Relaxed structures: PtSn on amorphous Al2O3

The learned potential PET-MAD made the oxide and the electrode by melting and quenching. DFT then relaxed the atoms toward forces of 0.1 eV/Å.

A periodic stack of oxide and electrode (Al58O87Pt29Sn29), relaxed in r2SCAN:
203
Lattice="10.5 0 0 0 10.5 0 0 0 27.4996" pbc="T T T"
O 7.511 8.389 0.073
Al 9.767 3.2 0.398
O 1.728 5.927 0.589
O 6.636 5.909 0.648
Al 0.074 6.247 0.743
O 1.06 3.121 1.008
O 8.902 1.742 1.073
O 6.361 3.292 1.221
O 3.847 4.386 1.241
O 4.302 1.472 1.279
O 9.665 4.823 1.324
Al 7.119 1.646 1.415
O 2.246 9.425 1.367
O 5.34 8.257 1.544
Al 9.79 0.255 1.584
Al 4.744 10.166 1.552
O 6.493 10.473 1.619
Al 7.256 8.895 1.771
Al 4.753 3.046 2
Al 2.634 5.45 1.974
O 0.059 7.561 1.962
O 0.713 0.944 2.292
Al 6.804 5.842 2.425
O 8.859 9.504 2.449
Al 1.613 8.218 2.469
O 2.922 7.082 2.7
O 7.616 7.387 2.724
Al 1.195 2.769 2.752
Al 2.252 0.209 2.905
Al 9.401 4.617 3.075
Al 4.608 7.504 3.063
O 7.295 1.798 3.225
O 7.676 4.541 3.21
O 5.249 5.858 3.207
O 3.97 10.102 3.196
O 1.91 4.578 3.329
Al 9.268 7.788 3.264
O 2.549 1.913 3.505
O 10.153 3.134 3.581
O 5.163 3.287 3.677
O 1.351 9.374 3.797
O 9.717 6.086 3.864
Al 6.937 3.285 4.265
O 5.191 8.265 4.494
Al 7.724 0.852 4.68
Al 4.718 4.691 4.724
O 9.494 0.47 4.855
O 9.668 8.21 4.971
Al 4.714 10.003 4.978
Al 9.908 2.216 5.135
Al 2.2 5.159 5.103
O 6.31 0.123 5.238
O 3.715 6.142 5.25
Al 0.157 9.64 5.165
Al 2.623 2.199 5.272
O 8.167 2.523 5.41
O 3.294 3.791 5.517
O 6.266 4.47 5.566
Al 9.908 6.499 5.596
O 3.469 0.745 5.743
O 0.974 2.326 5.8
O 0.967 5.909 5.962
Al 4.649 7.457 6.009
O 3.921 8.962 6.469
O 8.626 5.92 6.553
O 1.052 9.743 6.595
Al 6.985 5.629 6.662
Al 2.678 10.106 6.89
O 5.833 6.805 7.061
Sn 2.375 4.737 8.918
Sn 6.313 1.692 9.129
Sn 2.827 0.363 9.475
Sn 7.595 8.496 9.661
Sn 6.984 4.63 9.9
Pt 5.37 9.797 10.396
Pt 0.203 4.865 10.485
Pt 8.134 0.358 10.55
Pt 1.995 2.67 10.624
Pt 4.402 4.589 10.657
Pt 8.659 6.505 10.838
Sn 9.743 2.458 11.021
Sn 0.657 7.645 10.997
Pt 0.539 0.11 11.065
Pt 4.492 1.857 11.12
Sn 4.784 7.18 11.177
Pt 2.887 9.068 11.459
Pt 7.042 2.524 11.859
Sn 2.153 4.909 12.174
Pt 7.028 7.865 12.624
Pt 6.61 5.082 12.67
Sn 9.108 9.53 12.732
Sn 6.131 0.056 12.861
Sn 2.359 0.92 12.998
Sn 9.314 5.14 13.042
Pt 3.048 7.049 13.348
Sn 4.632 3.295 13.417
Pt 1.026 8.909 13.524
Pt 9.263 2.586 13.645
Pt 4.009 9.583 14.099
Sn 5.34 6.567 14.497
Pt 2.672 4.639 14.71
Pt 0.371 6.421 14.747
Pt 8.12 0.453 14.883
Pt 1.153 2.359 14.907
Pt 5.394 1.387 15.149
Sn 7.144 3.444 15.097
Pt 6.57 8.774 15.219
Sn 0.114 0 15.518
Sn 2.299 8.132 15.811
Sn 8.632 7.103 15.856
Pt 9.313 2.542 16.461
Sn 3.193 1.797 16.59
Sn 0.598 4.5 16.605
Pt 6.639 5.561 16.717
Pt 4.511 9.677 16.762
Sn 3.947 4.913 17.016
Pt 8.572 9.374 17.276
Sn 6.707 0.658 17.527
Pt 5.536 2.979 17.724
Pt 1.836 10.185 17.686
Sn 6.346 7.933 17.938
Pt 1.982 6.256 18.173
Sn 8.039 3.955 18.286
Sn 0.065 8.116 18.393
Sn 10.084 0.861 18.488
Sn 3.421 8.36 18.849
Sn 4.884 2.917 20.207
Al 2.428 5.384 20.442
O 2.69 3.606 20.559
Al 8.222 4.092 20.997
O 3.573 8.598 20.979
O 6.454 4.516 21.149
O 9.252 7.937 21.114
O 8.067 2.28 21.243
O 6.606 9.87 21.153
O 10.476 3.254 21.332
O 6.178 7.457 21.367
O 3.827 5.952 21.491
O 1.361 6.495 21.492
Al 7.685 8.433 21.594
O 0.702 0.943 21.667
Al 1.677 2.659 21.693
Al 5.145 8.943 21.672
Al 5.568 5.865 21.796
Al 7.072 0.939 21.885
Al 9.635 1.704 22.024
Al 10.173 6.796 22.031
O 9.199 5.255 22.102
Al 2.742 7.484 22.271
O 8.593 0.263 22.629
O 5.635 1.516 22.568
O 2.782 1.499 22.758
Al 1.623 0.146 22.915
Al 10.356 4.119 23.013
O 1.752 8.869 22.957
O 1.649 4.003 23.066
O 4.675 9.061 23.32
O 7.614 8.353 23.382
Al 4.289 1.853 23.564
O 9.733 2.554 23.567
O 5.916 5.802 23.571
O 4.338 3.647 23.848
O 10.431 7.124 23.835
Al 2.918 4.792 23.945
O 3.021 6.624 23.887
Al 8.334 9.88 24.143
Al 6.67 7.219 24.39
O 0.736 0.017 24.465
Al 5.935 4.239 24.47
Al 0.727 8.664 24.464
O 7.205 3.008 24.586
O 9.919 4.663 24.715
O 6.775 10.42 24.732
Al 5.181 9.697 24.847
O 4.423 0.871 25.058
Al 9.469 6.272 25.134
Al 9.131 3.076 25.158
O 9.453 8.992 25.196
O 7.769 6.341 25.361
O 8.82 1.103 25.454
Al 7.1 1.457 25.492
O 5.678 8.116 25.597
O 2.658 5.048 25.691
Al 2.964 6.836 25.713
O 1.997 8.37 25.892
Al 10.475 0.628 26.007
O 5.554 4.402 26.192
O 0.123 2.523 26.314
O 3.416 2.807 26.686
O 1.704 0.669 26.779
O 8.424 3.7 26.794
O 9.943 6.962 26.766
Al 4.502 1.352 26.883
Al 3.902 4.634 26.929
Al 9.101 8.556 26.877
O 6.285 1.517 26.993
O 4.21 6.568 26.963
Al 1.767 2.407 27.062
Al 2.458 9.638 27.142
O 4.205 10.022 27.213
Al 5.83 7.398 27.333
Al 6.876 4.333 27.367
O 9.989 9.997 27.457

A periodic stack of oxide and electrode (Al58O87Pt29Sn29), relaxed in r2SCAN:
203
Lattice="10.5 0 0 0 10.5 0 0 0 28.4312" pbc="T T T"
Al 3.315 6.145 0.187
O 6.672 3.585 0.275
O 9.443 4.778 0.368
Al 0.868 0.731 0.469
O 3.948 4.372 0.505
O 6.714 6.063 0.462
Al 6.244 1.922 0.604
O 4.487 1.566 0.66
O 2.233 10.081 0.825
Al 4.055 10.322 0.817
O 1.584 6.168 0.93
Al 3.293 2.832 0.98
Al 7.773 4.785 1.095
Al 6.157 7.71 1.149
Al 1.589 8.097 1.06
O 10.298 8.374 1.3
Al 0.111 5.462 1.538
O 4.479 6.905 1.484
O 5.446 9.579 1.637
O 0.188 1.39 1.937
O 6.687 1.546 2.242
O 9.388 6.357 2.439
O 8.576 9.915 2.503
O 7.138 7.773 2.603
O 2.798 2.581 2.668
O 0.709 4.299 2.693
O 2.392 8.018 2.677
Al 6.807 10.286 2.695
O 7.846 4.277 2.764
Al 9.003 8.148 2.79
Al 1.027 2.594 2.958
Al 3.758 6.796 3.139
Al 9.718 0.601 3.369
Al 7.112 2.841 3.586
O 3.151 5.208 3.692
Al 8.544 5.639 3.887
O 8.37 1.602 4.043
O 5.358 3.136 4.124
Al 1.565 8.578 4.115
Al 3.543 3.375 4.196
O 0.128 9.61 4.168
O 0.38 1.716 4.304
Al 1.3 5.155 4.291
O 6.481 9.684 4.294
Al 6.636 7.79 4.423
O 4.724 7.554 4.462
O 8.728 7.576 4.502
O 6.882 5.968 4.661
O 9.983 5.067 4.8
O 1.371 6.932 4.815
O 1.878 3.61 5.088
O 2.677 9.445 5.14
O 7.571 3.487 5.372
O 3.815 1.932 5.622
Al 8.398 1.885 5.854
Al 0.881 2.313 5.88
Al 5.475 2.614 5.924
Al 3.904 8.327 5.874
Al 0.035 10.007 6.048
Al 6.473 10.041 6.035
Al 6.876 4.959 6.112
O 9.028 0.274 6.252
Al 3.209 0.373 6.276
O 6.644 1.302 6.299
Al 8.691 7.579 6.31
O 7.1 8.362 6.32
O 4.747 9.785 6.429
O 1.368 0.691 6.482
Al 9.796 4.739 6.536
O 9.843 2.943 6.565
Al 1.283 7.084 6.646
O 10.367 8.295 6.674
O 5.53 4.129 6.839
O 8.363 5.811 6.827
O 2.909 7.508 7.022
O 0.678 5.563 7.206
Sn 3.491 0.512 9.163
Sn 4.351 3.695 9.284
Sn 0.769 2.542 9.446
Sn 1.201 5.538 9.658
Sn 4.162 8.024 9.838
Sn 6.864 6.733 10.382
Pt 9.612 6.82 10.496
Sn 8.759 4.211 10.586
Pt 3.57 5.689 10.892
Pt 1.655 0.561 11.004
Sn 9.801 9.492 11.009
Pt 6.113 4.245 11.155
Pt 4.501 1.793 11.273
Pt 9.705 1.774 11.491
Pt 1.538 7.962 11.474
Sn 7.059 1.429 11.735
Pt 3.723 9.665 12.025
Sn 2.383 3.441 12.097
Pt 7.933 7.89 12.562
Sn 10.252 6.385 13.014
Pt 8.118 3.446 13.111
Sn 3.555 7.235 13.09
Sn 6.104 9.54 13.382
Pt 9.045 10.371 13.448
Pt 4.674 3.732 13.461
Pt 1.059 1.379 13.577
Pt 0.283 3.945 13.588
Sn 6.727 5.742 13.558
Sn 1.054 9.296 13.827
Sn 3.75 1.185 13.944
Pt 9.484 7.893 15.083
Sn 6.47 2.756 15.158
Pt 4.489 5.994 15.217
Pt 9.182 2.194 15.262
Sn 2.134 4.807 15.305
Pt 8.864 5.135 15.277
Pt 6.853 7.518 15.583
Pt 1.914 7.55 15.618
Pt 5.586 0.286 15.758
Sn 8.191 10.254 16
Sn 1.328 1.518 16.136
Sn 4.366 8.486 16.327
Pt 6.559 4.96 16.911
Pt 0.25 3.842 16.985
Sn 10.394 6.415 17.199
Pt 2.995 3.322 17.415
Pt 3.339 0.339 17.513
Pt 5.573 2.517 17.635
Sn 8.308 3.098 17.81
Pt 9.129 8.647 17.948
Sn 1.315 9.195 17.879
Pt 9.975 0.946 17.998
Sn 4.153 5.605 18.041
Sn 6.962 7.23 18.288
Pt 4.598 8.225 18.93
Sn 5.506 0.245 19
Sn 1.773 1.817 19.211
Sn 8.305 10.408 19.68
O 3.836 8.486 21.247
O 6.941 7.09 21.468
O 0.244 2.595 21.577
O 2.049 5.128 21.743
O 9.157 10.307 21.66
Al 5.294 7.644 21.752
O 0.996 9.839 21.79
Al 0.058 0.908 21.865
O 6.481 3.132 22.054
O 4.829 5.847 22.138
O 9.918 7.164 22.123
Al 2.533 9.113 22.169
Al 1.211 3.669 22.444
Al 0.923 6.308 22.399
Al 6.16 4.729 22.589
Al 8.162 6.91 22.635
Al 9.933 8.975 22.631
Al 3.53 4.892 22.884
O 2.034 7.549 22.978
O 2.757 3.24 23.187
O 5.567 8.883 23.163
O 7.43 0.627 23.424
Al 6.403 2.088 23.436
O 0.412 4.947 23.558
O 7.523 5.474 23.562
O 8.352 8.4 23.564
O 2.869 10.153 23.614
O 10.47 1.17 23.744
O 5.053 4.047 23.964
Al 7.071 9.491 23.976
O 4.909 1.251 24.139
O 0.242 9.199 24.227
Al 4.541 9.831 24.321
Al 8.796 1.299 24.38
Al 3.627 2.414 24.487
O 3.332 5.711 24.499
Al 1.342 0.154 24.593
O 7.771 2.803 24.569
Al 2.612 7.267 24.615
Al 7.653 4.5 25.09
O 2.159 1.611 25.329
Al 0.348 5.337 25.257
O 3.675 8.456 25.332
O 1.073 6.929 25.457
O 6.09 9.662 25.471
Al 4.551 4.896 25.582
O 8.723 0.203 25.716
Al 0.214 8.498 25.832
O 9.185 5.005 25.854
O 3.683 3.379 26.048
O 6.287 4.731 26.207
O 1.515 9.707 26.285
O 0.975 4.205 26.513
Al 2.1 2.822 26.623
Al 3.051 9.014 26.887
O 9.617 7.98 26.994
O 4.334 5.911 27.119
Al 8.711 0.96 27.247
O 9.436 2.467 27.246
Al 9.816 4.077 27.246
Al 6.271 9.798 27.206
O 4.489 9.806 27.588
O 6.984 0.858 27.812
Al 5.644 4.929 27.955
O 2.648 7.81 28.059
O 9.845 0.01 28.228
O 1.917 2.2 28.305
O 7.259 8.717 28.304
Al 9.157 8.838 28.381

A periodic stack of oxide and electrode (Al58O87Pt29Sn29), relaxed in r2SCAN:
203
Lattice="10.5 0 0 0 10.5 0 0 0 28.0501" pbc="T T T"
O 1.582 4.929 0.035
O 6.393 0.068 0.104
O 4.973 2.498 0.083
O 4.389 5.45 0.134
O 10.491 7.51 0.213
Al 6.194 8.87 0.233
O 7.197 4.075 0.347
Al 5.504 4.14 0.558
O 7.862 8.315 0.721
O 0.818 1.811 0.847
Al 6.119 1.422 1.089
Al 1.031 3.585 1.092
O 4.758 8.627 1.153
Al 2.995 5.503 1.342
O 0.816 9.714 1.264
Al 8.276 3.626 1.622
O 7.791 1.845 1.795
O 10.022 4.063 1.941
O 1.722 6.682 1.859
O 2.599 3.816 1.991
Al 0.532 8.001 1.955
Al 1.119 0.675 2.238
O 5.209 4.082 2.349
Al 7.96 7.849 2.439
O 5.062 1.443 2.539
O 6.41 7.014 2.656
O 9.528 7.094 2.664
Al 4.837 7.853 2.671
Al 3.828 2.853 2.865
O 7.891 4.803 2.9
O 3.848 6.395 2.858
Al 8.448 0.653 2.977
O 2.651 1.063 2.987
Al 6.221 5.301 3.177
O 10.209 0.638 3.276
O 7.853 9.449 3.258
Al 9.652 5.345 3.371
Al 4.146 0.285 3.543
Al 2.211 6.691 3.642
O 1.306 8.311 3.752
O 4.583 9.097 3.918
O 0.794 5.637 4.127
O 8.173 1.356 4.516
O 3.487 3.171 4.623
O 6.01 5.427 4.888
O 0.468 2.48 5.032
Al 10.099 0.91 5.149
O 9.088 4.777 5.121
O 7.997 7.331 5.127
Al 7.96 9.03 5.088
O 4.586 0.732 5.179
O 2.879 6.215 5.335
Al 0.639 8.887 5.309
O 9.544 9.669 5.436
Al 1.989 3.081 5.665
Al 7.64 5.738 5.699
Al 5.022 9.413 5.814
O 1.277 10.473 5.84
Al 1.19 5.921 5.86
Al 4.593 6.006 5.9
Al 4.455 2.351 5.968
O 6.807 10.031 6.02
Al 7.444 1.293 6.088
Al 9.848 3.484 6.055
O 5.063 7.663 6.276
O 0.668 7.513 6.437
O 6.141 2.376 6.597
O 0.974 4.321 6.566
O 9.076 1.963 6.667
O 2.865 2.048 6.831
O 4.59 4.455 6.858
O 3.841 9.812 7.146
Al 2.389 0.349 7.175
O 7.439 4.978 7.231
Al 6.135 3.91 7.611
Sn 0.496 8.029 8.638
Sn 3.813 8.41 8.722
Pt 9.719 5.836 9.431
Pt 1.772 10.212 9.493
Sn 4.588 5.476 9.69
Pt 5.999 3.283 9.986
Sn 9.679 0.462 10.097
Sn 8.623 3.389 10.075
Pt 8.863 8.402 10.149
Sn 1.303 4.446 10.272
Sn 3.905 1.738 10.425
Pt 7.142 5.98 10.444
Pt 4.111 9.676 11.064
Pt 1.304 1.847 11.171
Sn 6.44 8.52 11.185
Pt 3.155 5.557 11.915
Sn 2.231 7.98 11.864
Pt 6.127 0.844 11.986
Sn 9.341 6.42 12.044
Pt 10.047 3.765 12.421
Pt 8.491 9.984 12.433
Pt 4.812 3.113 12.604
Sn 5.721 5.607 12.617
Sn 7.909 2.321 13.232
Sn 2.208 3.379 13.2
Sn 0.35 0.609 13.321
Pt 0.032 8.383 13.277
Pt 4.545 7.919 13.446
Pt 1.05 5.723 13.825
Pt 7.524 7.167 14.008
Sn 6.347 9.795 14.228
Pt 6.624 4.212 14.746
Sn 9.14 5.12 14.872
Sn 2.287 7.856 14.961
Pt 3.782 10.12 15.128
Pt 8.705 0.545 15.221
Sn 4.782 2.303 15.168
Pt 2.184 1.849 15.283
Pt 0.833 9.985 15.639
Sn 5.479 6.551 15.732
Sn 9.057 8.39 15.846
Sn 1.889 4.314 16.317
Pt 0.351 6.563 16.545
Pt 6.132 0.436 16.753
Sn 7.691 2.606 16.75
Pt 4.441 4.25 17.099
Sn 0.139 1.66 17.173
Pt 3.149 6.637 17.241
Pt 9.813 4.141 17.316
Pt 7.166 5.104 17.403
Pt 6.899 8.132 17.536
Sn 4.322 9.118 17.614
Pt 2.205 0.241 18.053
Sn 4.154 1.919 18.209
Sn 1.345 8.322 18.283
Sn 8.232 10.293 18.318
Sn 8.999 6.638 18.647
Sn 5.276 6.311 18.961
O 3.725 7.755 20.95
O 5.549 10.329 21.076
O 9.337 3.026 21.16
O 2.178 5.089 21.182
Al 2.464 6.722 21.53
O 0.843 7.619 21.543
O 6.406 2.845 21.693
Al 4.388 9.196 21.698
O 1.309 2.26 21.814
Al 8.002 3.79 21.783
O 8.154 5.665 21.824
O 2.81 10.128 21.867
O 0.014 0.019 22.03
Al 6.469 0.971 21.98
Al 9.554 6.939 22.041
Al 1.248 9.286 22.12
Al 10.092 1.835 22.154
O 3.672 2.723 22.204
Al 2.131 3.757 22.202
O 8.174 0.856 22.337
O 8.637 8.339 22.369
Al 2.618 1.264 22.467
Al 5.115 3.589 22.662
O 5.271 5.381 22.721
Al 9.016 9.92 22.838
Al 6.998 5.661 23.193
O 2.787 6.731 23.336
O 4.831 8.624 23.382
O 5.707 0.766 23.59
O 7.67 4.028 23.603
O 10.202 6.407 23.652
Al 4.555 6.833 23.829
O 10.168 2.521 23.907
O 1.199 8.894 23.863
O 2.128 3.91 24.032
O 2.005 0.987 24.117
Al 1.294 7.166 24.175
O 6.49 6.802 24.373
O 5.059 3.365 24.475
O 9.488 10.218 24.537
Al 8.775 3.199 24.775
Al 5.169 9.844 24.784
Al 5.945 1.893 24.929
Al 1.324 2.457 24.957
Al 0.775 10.317 24.952
Al 3.545 4.147 25.139
O 7.684 1.853 25.427
O 4.12 5.845 25.411
Al 9.743 6.069 25.377
O 6.942 9.52 25.398
Al 7.081 7.77 25.669
Al 8.334 0.168 25.807
O 9.305 4.485 25.779
O 0.915 6.533 25.8
O 4.874 0.887 25.864
O 4.142 8.801 25.859
O 0.532 1.356 26.124
O 8.747 7.413 26.113
O 2.866 2.9 26.196
O 1.213 9.441 26.45
Al 4.376 6.814 26.929
Al 3.808 1.633 27.047
Al 2.873 9.193 27.002
O 6.026 7.507 27.056
O 9.275 10.15 27.232
Al 1.274 6.572 27.539
O 2.818 7.46 27.54
Al 0.769 0.361 27.629
Al 9.194 8.422 27.589
O 2.823 0.343 27.696

A periodic stack of oxide and electrode (Al58O87Pt29Sn29), relaxed in r2SCAN:
203
Lattice="10.5 0 0 0 10.5 0 0 0 28.6099" pbc="T T T"
O 8.436 9.288 -0.003
Al 4.16 1.03 0.2
O 5.043 2.586 0.213
O 6.127 7.293 0.314
Al 9.69 5.002 0.354
Al 2.501 5.202 0.391
O 5.516 10.2 0.499
O 9.083 3.293 0.593
Al 4.87 8.565 0.593
Al 6.734 2.922 0.666
Al 10.249 9.3 0.702
O 7.583 1.403 0.925
O 0.841 4.759 0.869
O 1.633 9.296 0.911
Al 7.236 10.199 0.903
O 10.272 0.53 0.995
O 8.652 6.159 0.966
O 2.697 6.83 1.061
Al 1.655 0.551 1.468
O 6.252 4.531 1.511
Al 7.046 6.185 1.465
Al 9.3 1.825 1.715
O 3.015 4.252 1.919
O 3.494 1.007 2.006
O 9.913 8.432 2.181
O 4.425 8.608 2.307
O 0.79 2.222 2.421
Al 1.3 3.927 2.437
Al 4.689 4.43 2.445
O 7.233 9.415 2.562
Al 3.335 7.246 2.668
O 4.651 6.069 3.124
O 7.32 6.825 3.138
Al 8.47 8.231 3.188
O 8.53 1.796 3.273
O 1.297 10.329 3.259
Al 0.653 8.702 3.441
Al 4.136 1.65 3.504
Al 5.623 9.373 3.475
O 5.041 3.221 3.666
O 1.984 7.542 3.759
O 5.574 0.617 3.875
O 0.555 4.472 3.86
Al 1.117 1.391 4.008
Al 5.943 6.623 4.298
Al 7.337 1.173 4.37
O 2.67 2.195 4.445
O 9.703 8.322 4.523
O 5.557 8.216 4.729
O 2.833 5.359 5.348
O 7.967 10.385 5.327
O 0.195 1.05 5.423
Al 5.645 3.576 5.389
O 6.323 5.249 5.357
Al 0.158 4.678 5.518
Al 2.058 6.897 5.514
O 7 2.459 5.596
Al 2.818 3.653 5.706
O 9.025 4.282 6.042
O 0.393 6.373 6.011
Al 9.368 0.124 6.24
Al 9.699 7.692 6.194
O 4.323 3.222 6.384
O 1.171 3.445 6.449
O 2.189 8.385 6.363
Al 7.681 5.397 6.567
O 8.199 6.998 6.623
Al 8.168 2.924 6.866
Al 0.609 1.86 6.989
O 10.154 9.218 7.035
O 9.303 1.662 7.333
Al 1.455 9.405 7.543
O 1.569 0.65 7.725
O 7.245 4.151 7.779
Sn 3.366 5.036 8.944
Sn 6.982 8.453 9.138
Sn 6.241 4.441 9.846
Sn 3.247 1.123 9.896
Sn 2.674 8.381 9.867
Pt 4.991 6.868 10.105
Pt 5.041 9.791 10.415
Sn 0.221 2.922 11.017
Pt 2.812 3.446 10.994
Pt 8.836 8.599 11.094
Sn 7.368 0.329 11.334
Pt 5.477 2.316 11.355
Sn 0.347 10.33 11.431
Pt 8.178 3.635 11.454
Sn 9.449 5.952 11.611
Pt 0.936 7.664 11.946
Sn 2.956 5.909 11.991
Sn 6.576 7.673 12.132
Pt 2.863 9.808 12.248
Pt 5.306 0.044 13.194
Sn 3.211 1.956 13.182
Sn 6.061 4.051 13.289
Pt 0.437 1.78 13.476
Pt 0.908 4.581 13.456
Pt 7.61 1.718 13.564
Pt 4.875 6.342 13.831
Pt 7.987 5.946 13.922
Pt 0.743 9.592 14.105
Sn 10.433 6.955 14.449
Sn 3.73 8.636 14.49
Pt 6.673 8.562 14.616
Sn 9.224 3.596 14.732
Sn 8.726 10.239 14.899
Sn 2.819 5.378 15.286
Pt 3.845 2.834 15.626
Sn 5.623 0.814 15.69
Pt 6.7 3.302 15.815
Sn 1.813 0.792 15.884
Sn 6.469 6.217 16.184
Pt 1.713 7.842 16.193
Pt 1.162 3.341 16.266
Pt 8.723 7.391 16.525
Pt 3.754 9.815 16.87
Pt 10.24 9.743 16.994
Pt 9.021 3.092 17.383
Pt 4.776 4.723 17.4
Pt 6.288 8.744 17.398
Pt 7.643 0.716 17.475
Sn 10.008 5.526 17.874
Pt 2.095 5.652 17.874
Sn 4.168 7.286 18.087
Sn 0.263 1.454 18.404
Sn 6.628 3.188 18.64
Sn 2.944 3.256 18.556
Sn 1.644 8.885 18.8
Sn 8.521 8.907 18.851
Sn 5.343 0.233 19.018
Pt 2.76 0.788 19.203
O 9.598 5.455 20.226
Al 10.264 4.114 21.187
O 0.885 7.965 21.247
Al 10.276 6.664 21.336
O 0.633 2.578 21.378
O 9.322 0.153 21.676
O 0.821 5.267 22.02
Al 2.294 2.483 22.13
O 3.497 3.878 22.065
O 6.686 5.42 22.147
O 2.581 0.794 22.194
Al 9.802 1.688 22.222
O 8.888 3.337 22.157
O 8.905 7.522 22.313
Al 5.071 4.636 22.503
Al 9.326 9.285 22.724
Al 1.65 8.216 22.771
O 3.293 8.808 22.908
O 4.141 6.043 23.018
Al 7.652 4.192 23.057
Al 2.388 5.164 23.066
Al 7.453 6.786 23.057
Al 3.608 0.075 23.363
O 6.126 3.384 23.495
O 0.412 9.18 23.626
O 1.773 3.273 23.706
O 6.234 7.878 23.684
O 1.769 6.747 23.802
Al 4.412 7.661 23.769
O 9.962 1.602 23.985
O 8.181 9.717 24.027
O 4.017 1.699 24.106
O 8.165 5.514 24.209
O 4.786 9.819 24.517
Al 5.624 2.129 24.744
Al 6.546 9.493 24.727
Al 0.33 2.874 25.015
Al 3.089 3.059 25.041
Al 8.773 0.743 25.139
O 6.928 0.993 25.126
O 0.123 4.698 25.155
O 2.885 4.923 25.184
Al 1.319 6.044 25.419
Al 0.46 9.001 25.377
O 3.939 7.542 25.474
O 10.428 7.257 25.566
Al 9.217 5.857 25.698
O 1.778 2.195 25.946
O 4.73 3.125 25.907
O 1.942 9.699 26.042
O 9.57 9.858 26.114
O 9.357 2.232 26.178
Al 4.241 9.22 26.285
Al 3.741 5.999 26.436
O 6.1 8.798 26.399
O 8.119 7.111 26.578
O 5.54 5.72 26.673
Al 2.319 0.76 26.836
O 4.069 0.424 26.98
O 2.048 6.484 27.104
Al 6.439 7.17 27.078
O 9.333 4.88 27.235
Al 9.093 8.464 27.172
Al 8.694 3.25 27.388
Al 5.218 3.924 27.383
O 6.979 3.484 27.587
O 3.689 4.729 27.851
O 3.724 8.438 27.895
O 0.148 8.161 27.981
Al 1.986 7.97 28.32
O 2.302 1.216 28.523
